Relaxed surfaces of Hf3UC4 (Pm-3m)

Miller indices refer to the conventional cell with roughly a = 4.7 Å. A slab's termination, or an adsorbate's site, needn't be the most stable one. Unless it was free, the lattice is the bulk crystal's, which may come from another functional.

A (100) slab (12 C, 9 Hf and 3 U atoms, net moment 3.4 μB), relaxed in r2SCAN with the first 8 atoms held:
24
Lattice="4.7323 0 0 0 4.7323 0 0 0 27.2508" pbc="T T F"
U 0 0 12.442
C 2.366 0 12.442
C 0 2.366 12.442
Hf 2.366 2.366 12.442
C 0 0 14.808
Hf 2.366 0 14.808
Hf 0 2.366 14.808
C 2.366 2.366 14.808
U 0 0 7.529
C 2.366 0 7.791
C 0 2.366 7.791
Hf 2.366 2.366 7.942
C 0 0 10.077
Hf 2.366 0 10.085
Hf 0 2.366 10.085
C 2.366 2.366 10.07
Hf 2.366 2.366 17.118
U 0 0 17.158
C 2.366 0 17.215
C 0 2.366 17.215
C 0 0 19.4
Hf 2.366 0 19.452
Hf 0 2.366 19.452
C 2.366 2.366 19.591

A (100) slab (8 C, 6 Hf and 2 U atoms), relaxed in RPBE with the first 8 atoms held:
16
Lattice="4.762 0 0 0 4.762 0 0 0 22.563" pbc="T T F"
C 2.381 2.381 6.373
Hf 2.381 0 6.547
Hf 0 2.381 6.547
C 0 0 6.581
U 0 0 8.841
C 2.381 0 8.841
C 0 2.381 8.841
Hf 2.381 2.381 8.841
Hf 2.381 0 11.197
Hf 0 2.381 11.197
C 2.381 2.381 11.189
C 0 0 11.265
Hf 2.381 2.381 13.358
C 2.381 0 13.57
C 0 2.381 13.57
U 0 0 13.702

A (100) slab (8 C, 6 Hf and 2 U atoms), relaxed in RPBE with the first 8 atoms held:
16
Lattice="4.762 0 0 0 4.762 0 0 0 22.563" pbc="T T F"
U 0 0 6.347
C 2.381 0 6.474
C 0 2.381 6.474
Hf 2.381 2.381 6.681
C 0 0 8.841
Hf 2.381 0 8.841
Hf 0 2.381 8.841
C 2.381 2.381 8.841
U 0 0 11.196
Hf 2.381 2.381 11.174
C 2.381 0 11.251
C 0 2.381 11.251
C 0 0 13.455
Hf 2.381 0 13.513
Hf 0 2.381 13.513
C 2.381 2.381 13.689

A (100) slab with N added as an adsorbate (16 C, 12 Hf, 1 N and 4 U atoms), relaxed in RPBE with the first 16 atoms held:
33
Lattice="4.762 4.762 0 -4.762 4.762 0 0 0 22.563" pbc="T T F"
C -2.381 2.381 6.373
C 2.381 2.381 6.373
Hf 0 2.381 6.547
Hf -2.381 4.762 6.547
Hf 2.381 4.762 6.547
Hf 0 7.143 6.547
C 0 0 6.581
C 0 4.762 6.581
U 0 0 8.841
Hf -2.381 2.381 8.841
C 0 2.381 8.841
Hf 2.381 2.381 8.841
C -2.381 4.762 8.841
U 0 4.762 8.841
C 2.381 4.762 8.841
C 0 7.143 8.841
Hf 0.017 2.377 11.212
C 2.386 2.387 11.19
Hf -2.385 4.778 11.204
Hf 2.383 4.759 11.201
Hf -0.021 7.149 11.2
C 2.372 7.145 11.178
C -0.002 4.766 11.266
C 4.756 4.764 11.25
Hf 2.331 7.148 13.324
Hf 2.381 2.387 13.424
C -0.078 2.457 13.465
C -2.318 4.72 13.541
C 2.391 4.792 13.563
C -0.006 7.147 13.57
U 0.009 4.783 13.721
U 0.033 0.032 13.758
N 0.527 2.053 14.654

A (100) slab with N added as an adsorbate (16 C, 12 Hf, 1 N and 4 U atoms), relaxed in RPBE with the first 16 atoms held:
33
Lattice="4.762 4.762 0 -4.762 4.762 0 0 0 22.563" pbc="T T F"
C -2.381 2.381 6.373
C 2.381 2.381 6.373
Hf 0 2.381 6.547
Hf -2.381 4.762 6.547
Hf 2.381 4.762 6.547
Hf 0 7.143 6.547
C 0 0 6.581
C 0 4.762 6.581
U 0 0 8.841
Hf -2.381 2.381 8.841
C 0 2.381 8.841
Hf 2.381 2.381 8.841
C -2.381 4.762 8.841
U 0 4.762 8.841
C 2.381 4.762 8.841
C 0 7.143 8.841
Hf -0.008 2.381 11.211
Hf -2.379 4.755 11.203
Hf 2.383 4.769 11.203
C -2.363 7.143 11.182
Hf 0.021 7.143 11.204
C 2.368 7.143 11.185
C -4.757 4.762 11.254
C 0.005 4.762 11.254
Hf -2.327 7.143 13.34
C 0.038 2.381 13.375
Hf 2.376 7.143 13.414
C 2.354 4.736 13.563
C -2.408 4.788 13.563
C -0.001 7.143 13.567
U -0.023 4.744 13.741
U 4.739 4.78 13.741
N -0.38 2.381 14.67

A (100) slab with N added as an adsorbate (16 C, 12 Hf, 1 N and 4 U atoms), relaxed in RPBE with the first 16 atoms held:
33
Lattice="4.762 4.762 0 -4.762 4.762 0 0 0 22.563" pbc="T T F"
C -2.381 2.381 6.373
C 2.381 2.381 6.373
Hf 0 2.381 6.547
Hf -2.381 4.762 6.547
Hf 2.381 4.762 6.547
Hf 0 7.143 6.547
C 0 0 6.581
C 0 4.762 6.581
U 0 0 8.841
Hf -2.381 2.381 8.841
C 0 2.381 8.841
Hf 2.381 2.381 8.841
C -2.381 4.762 8.841
U 0 4.762 8.841
C 2.381 4.762 8.841
C 0 7.143 8.841
Hf -0.002 2.382 11.203
C 2.378 2.399 11.19
Hf -2.383 4.762 11.206
C 0 4.762 11.25
Hf 2.378 4.762 11.206
Hf -0.002 7.142 11.203
C 2.378 7.125 11.19
C 4.757 4.762 11.253
C -2.395 4.762 13.336
Hf 2.378 2.397 13.383
Hf 2.378 7.127 13.383
C -0.003 2.378 13.572
C 2.376 4.762 13.564
C -0.003 7.146 13.572
U -4.757 4.762 13.738
U -0.019 4.762 13.746
N -2.355 4.762 14.682
